Relaxed surfaces of NaPdRhSb (P4/nmm)

Miller indices refer to the conventional cell with roughly a = 4.4 Å, c = 6.9 Å. A slab's termination, or an adsorbate's site, needn't be the most stable one. Unless it was free, the lattice is the bulk crystal's, which may come from another functional.

A (112) slab (10 Na, 10 Pd, 10 Rh and 10 Sb atoms), relaxed in PBEsol with the first 8 atoms held:
40
Lattice="6.0641 0 0 0 9.3452 0 0 0 24.2198" pbc="T T F"
Sb 0 8.383 12.024
Pd 1.516 1.475 12.11
Pd 4.548 1.475 12.11
Na 3.032 3.782 12.084
Rh 1.516 6.148 12.11
Rh 4.548 6.148 12.11
Na 3.032 8.514 12.135
Sb 0 3.912 12.196
Na 3.032 3.397 6.553
Na 3.032 8.196 6.657
Sb 0 3.35 7.389
Sb 0 8.225 7.63
Pd 1.423 5.821 7.684
Pd 4.641 5.821 7.684
Rh 1.416 1.105 7.754
Rh 4.648 1.105 7.754
Pd 1.672 3.559 9.464
Pd 4.392 3.559 9.464
Sb 3.032 1.132 9.744
Rh 1.542 8.197 9.765
Rh 4.522 8.197 9.765
Na 0 5.792 9.885
Sb 3.032 5.992 9.852
Na 0 1.368 9.965
Na 0 1.582 14.255
Na 0 6.504 14.335
Sb 3.032 6.303 14.368
Sb 3.032 1.818 14.476
Rh 1.542 4.099 14.455
Rh 4.522 4.099 14.455
Pd 1.672 8.737 14.756
Pd 4.392 8.737 14.756
Rh 1.416 1.845 16.466
Rh 4.648 1.845 16.466
Pd 1.423 6.475 16.536
Pd 4.641 6.475 16.536
Sb 0 4.07 16.59
Sb 0 8.946 16.83
Na 3.032 4.1 17.563
Na 3.032 8.898 17.667

A (113) slab (24 Na, 24 Pd, 24 Rh and 24 Sb atoms), relaxed in PBEsol with the first 36 atoms held:
96
Lattice="11.9371 0 0 -3.0806 11.7305 0 0 0 26.0241" pbc="T T F"
Na 5.656 4.62 11.145
Na 4.116 10.485 11.145
Sb 6.528 1.714 11.28
Sb 4.988 7.58 11.28
Rh 9.049 0.809 11.643
Rh 8.279 3.742 11.643
Rh 7.509 6.674 11.643
Rh 6.738 9.607 11.643
Sb 10.799 2.836 12.005
Sb 9.259 8.701 12.005
Na 10.131 5.795 12.14
Na 8.591 11.661 12.14
Pd 1.54 1.972 12.576
Pd 0.77 4.904 12.576
Pd 0 7.837 12.576
Pd -0.77 10.77 12.576
Na 4.116 1.081 13.012
Na 2.575 6.946 13.012
Sb 3.448 4.04 13.147
Sb 1.908 9.906 13.147
Rh 6.738 0.202 13.51
Rh 5.968 3.135 13.51
Rh 5.198 6.067 13.51
Rh 4.428 9 13.51
Sb 7.718 5.162 13.873
Sb 6.178 11.027 13.873
Na 8.591 2.256 14.008
Na 7.051 8.121 14.008
Pd 11.167 1.365 14.444
Pd 10.396 4.298 14.444
Pd 9.626 7.23 14.444
Pd 8.856 10.163 14.444
Na 1.035 3.407 14.879
Na -0.505 9.272 14.879
Sb 1.908 0.501 15.015
Sb 0.367 6.366 15.015
Na 3.385 7.132 6.928
Na 4.842 1.29 6.981
Na 0.391 0.126 7.07
Sb -1.723 8.865 7.727
Sb -0.055 3.224 7.765
Rh 0.6 7.998 8.184
Sb 2.366 10.003 8.206
Rh -0.178 10.834 8.188
Rh 2.24 2.164 8.296
Na 8.966 2.445 8.255
Rh 1.514 5.171 8.31
Na 7.39 8.135 8.263
Sb 3.893 4.155 8.41
Pd 7.331 0.29 8.949
Pd 4.944 9.268 8.92
Pd 6.283 3.158 9.052
Pd 5.472 6.188 9.056
Sb 8.162 5.295 9.494
Sb 6.726 11.156 9.49
Pd 4.765 0.444 9.718
Pd 2.873 7.741 9.678
Rh 11.458 1.442 9.761
Rh 10.655 4.402 9.802
Rh 9.915 7.32 9.829
Rh 9.189 10.207 9.795
Sb 2.054 0.478 10.217
Sb 0.471 6.457 10.252
Na 1.283 3.481 10.402
Na 0.456 9.503 10.48
Pd 3.818 2.686 10.768
Pd 3.106 5.362 10.793
Rh 3.645 2.505 15.373
Rh 2.853 5.464 15.361
Rh 2.089 8.373 15.367
Rh 1.325 11.34 15.38
Sb 6.175 1.622 15.748
Sb 4.605 7.479 15.739
Na 5.523 4.598 15.971
Na 3.986 10.438 15.989
Pd 8.837 0.798 16.151
Pd 8.09 3.654 16.163
Pd 7.322 6.654 16.186
Pd 6.563 9.52 16.173
Sb 10.555 2.769 16.762
Sb 9.027 8.644 16.781
Rh 1.058 1.889 16.988
Rh 0.312 4.736 16.988
Rh -0.471 7.756 16.994
Rh -1.223 10.613 16.994
Sb 2.695 3.837 17.494
Sb 1.163 9.716 17.496
Na 7.993 11.529 17.848
Pd 5.773 0.089 17.868
Pd 5.069 2.783 17.86
Na 9.555 5.618 17.854
Pd 4.207 5.943 17.878
Pd 3.503 8.596 17.887
Na 6.251 7.901 18.735
Na 3.082 0.818 18.79
Na 1.525 6.661 18.84
